Relaxed crystal structures

VFe14Ga (Cmmm), relaxed in r2SCAN:
{"group": "Cmmm", "cell": {"a": 5.825, "b": 8.094, "c": 8.091}, "sites": [["V", "2a", 0, 0, 0], ["Fe", "2c", 0.5, 0, 0.5], ["Fe", "2d", 0, 0, 0.5], ["Fe", "4e", 0.25, 0.25, 0], ["Fe", "4f", 0.25, 0.25, 0.5], ["Fe", "8n", 0, 0.2524, 0.2501], ["Fe", "8o", 0.2464, 0, 0.2543], ["Ga", "2b", 0.5, 0, 0]]}

TiFe14Ge (Cmmm), relaxed in r2SCAN:
{"group": "Cmmm", "cell": {"a": 5.793, "b": 8.152, "c": 8.151}, "sites": [["Ti", "2a", 0, 0, 0], ["Fe", "2c", 0.5, 0, 0.5], ["Fe", "2d", 0, 0, 0.5], ["Fe", "4e", 0.25, 0.25, 0], ["Fe", "4f", 0.25, 0.25, 0.5], ["Fe", "8n", 0, 0.2513, 0.2507], ["Fe", "8o", 0.2488, 0, 0.2576], ["Ge", "2b", 0.5, 0, 0]]}
